Relaxed structures: I4/mcm Ir3Si(001) on Pca21 ZrO2(100)

1 cell of Ir3Si(001) on 1 of ZrO2(100), with [010] along [010]; the film is strained by −2.7% and −3.1% in the plane and +2.3% along its normal. The learned potential PET-MAD placed the film on the substrate, for up to three pairs of terminations. DFT then relaxed up to 6 Å on each side of the interface, with the rest of the substrate held and the rest of the film rigid, and the same atoms of each slab alone.

The interface (18 Ir, 28 O, 6 Si and 14 Zr atoms), relaxed in r2SCAN+rVV10:
66
Lattice="5.0641 0 0 0 5.0854 0 0 0 43.2" pbc="T T F"
O 0.026 3.837 6.716
O 2.509 1.144 6.898
Zr 1.216 2.555 7.666
Zr 3.831 5.036 7.822
O 2.74 3.485 8.521
O 0.097 1.267 8.777
O 0.111 3.8 9.314
O 2.765 0.863 9.643
Zr 3.851 2.543 10.262
Zr 1.19 5.065 10.55
O 2.205 3.311 11.145
O 4.886 1.264 11.564
O 4.88 3.803 11.885
O 2.175 0.709 12.356
Zr 1.179 2.551 12.892
Zr 3.885 0.008 13.217
O 2.889 3.252 13.753
O 0.195 1.272 14.28
O 0.195 3.814 14.465
O 2.889 0.709 14.992
Zr 3.885 2.551 15.528
Zr 1.179 0.008 15.853
O 2.175 3.252 16.389
O 4.869 1.272 16.916
O 4.869 3.814 17.101
O 2.175 0.709 17.628
Zr 1.179 2.551 18.164
Zr 3.885 0.008 18.488
O 2.889 3.252 19.025
O 0.192 1.266 19.526
O 0.19 3.812 19.767
O 2.88 0.731 20.266
Zr 3.882 2.549 20.81
Zr 1.176 0.013 21.122
O 2.231 3.308 21.703
O 4.894 1.292 22.127
O 4.93 3.838 22.459
O 2.168 0.723 22.912
Zr 1.173 2.531 23.455
Zr 3.798 5.06 23.744
O 3.065 3.066 24.232
O 0.035 1.278 24.631
Si 2.81 3.185 25.917
Si 0.248 0.927 26.29
Ir 0.556 3.658 26.296
Ir 2.707 0.422 26.375
Ir 3.831 2.363 27.875
Ir 1.296 1.694 28.389
Ir 4.469 4.891 28.49
Ir 1.969 4.172 28.57
Si 0.378 0.776 30.435
Ir 2.864 0.783 30.44
Si 3.008 3.158 30.411
Ir 0.315 3.271 30.444
Ir 4.443 1.705 32.481
Ir 1.909 2.344 32.482
Ir 3.81 4.247 32.478
Ir 1.277 4.884 32.477
Ir 2.859 0.748 34.494
Si 0.332 0.75 34.484
Ir 0.328 3.296 34.494
Si 2.866 3.292 34.485
Ir 1.251 1.674 36.468
Ir 3.783 2.368 36.472
Ir 1.935 4.215 36.469
Ir 4.466 4.911 36.467

The strained slab of I4/mcm Ir3Si(001) alone (18 Ir and 6 Si atoms), relaxed in r2SCAN+rVV10:
24
Lattice="5.0641 0 0 0 5.0854 0 0 0 24" pbc="T T F"
Si 0.434 0.65 6.936
Si 2.567 3.195 6.934
Ir 2.985 0.799 6.961
Ir 0.015 3.338 6.962
Ir 1.189 1.754 8.916
Ir 1.81 4.296 8.914
Ir 3.713 2.403 9.083
Ir 4.35 4.946 9.082
Ir 2.727 0.805 11.031
Si 0.256 0.857 11.044
Ir 0.273 3.347 11.03
Si 2.741 3.4 11.043
Ir 4.349 1.754 13.085
Ir 1.815 2.393 13.085
Ir 3.716 4.296 13.082
Ir 1.183 4.933 13.08
Si 0.238 0.799 15.087
Ir 2.765 0.797 15.098
Ir 0.234 3.345 15.098
Si 2.772 3.341 15.088
Ir 1.157 1.723 17.072
Ir 3.689 2.417 17.075
Ir 1.841 4.264 17.073
Ir 4.372 4.96 17.07

The interface (18 Ir, 28 O, 6 Si and 14 Zr atoms), relaxed in r2SCAN+rVV10:
66
Lattice="5.0641 0 0 0 5.0854 0 0 0 43.2" pbc="T T F"
O 0.026 3.837 6.679
O 2.509 1.144 6.861
Zr 1.216 2.555 7.628
Zr 3.831 5.036 7.784
O 2.74 3.485 8.483
O 0.097 1.267 8.74
O 0.111 3.8 9.277
O 2.765 0.863 9.606
Zr 3.851 2.543 10.225
Zr 1.19 5.065 10.513
O 2.205 3.311 11.108
O 4.886 1.264 11.526
O 4.88 3.803 11.848
O 2.175 0.709 12.319
Zr 1.179 2.551 12.855
Zr 3.885 0.008 13.179
O 2.889 3.252 13.715
O 0.195 1.272 14.243
O 0.195 3.814 14.427
O 2.889 0.709 14.955
Zr 3.885 2.551 15.491
Zr 1.179 0.008 15.815
O 2.175 3.252 16.351
O 4.869 1.272 16.879
O 4.869 3.814 17.063
O 2.175 0.709 17.591
Zr 1.179 2.551 18.127
Zr 3.885 0.008 18.451
O 2.889 3.252 18.987
O 0.194 1.263 19.48
O 0.187 3.809 19.74
O 2.879 0.738 20.226
Zr 3.887 2.538 20.776
Zr 1.2 5.078 21.081
O 2.253 3.326 21.668
O 4.912 1.25 22.064
O 4.936 3.813 22.451
O 2.198 0.81 22.881
Zr 1.19 2.494 23.453
Zr 3.869 0.002 23.676
O 2.698 3.551 24.272
O 4.664 1.688 24.583
Ir 0.937 1.62 26.172
Ir 2.707 3.611 26.336
Ir 0.204 4.217 26.305
Ir 3.446 1.071 26.388
Ir 1.856 0.203 28.302
Si 4.411 0.16 28.337
Si 1.637 2.659 28.277
Ir 4.248 2.819 28.336
Ir 0.193 1.171 30.329
Ir 2.717 1.825 30.343
Ir 0.845 3.715 30.337
Ir 3.367 4.367 30.381
Ir 1.781 0.222 32.396
Si 4.308 0.224 32.384
Si 1.777 2.765 32.382
Ir 4.308 2.762 32.391
Ir 3.36 1.172 34.412
Ir 0.828 1.813 34.403
Ir 2.728 3.715 34.408
Ir 0.194 4.355 34.401
Ir 1.767 0.22 36.431
Ir 4.319 2.765 36.432
Si 4.301 0.215 36.499
Si 1.787 2.758 36.499

The strained slab of I4/mcm Ir3Si(001) alone (18 Ir and 6 Si atoms), relaxed in r2SCAN+rVV10:
24
Lattice="5.0641 0 0 0 5.0854 0 0 0 24" pbc="T T F"
Ir 3.516 1.138 6.902
Ir 0.984 1.863 6.901
Ir 2.805 3.681 6.902
Ir 0.273 4.406 6.901
Ir 1.895 0.231 8.879
Si 4.428 0.23 8.904
Si 1.894 2.773 8.904
Ir 4.428 2.773 8.88
Ir 0.307 1.177 10.915
Ir 2.839 1.827 10.914
Ir 0.952 3.72 10.915
Ir 3.484 4.37 10.914
Ir 1.898 0.232 12.964
Si 4.425 0.233 12.952
Si 1.894 2.775 12.95
Ir 4.425 2.772 12.959
Ir 3.477 1.182 14.98
Ir 0.945 1.823 14.971
Ir 2.845 3.725 14.976
Ir 0.311 4.364 14.969
Ir 1.884 0.23 16.999
Ir 4.436 2.775 17
Si 4.418 0.225 17.068
Si 1.904 2.768 17.067
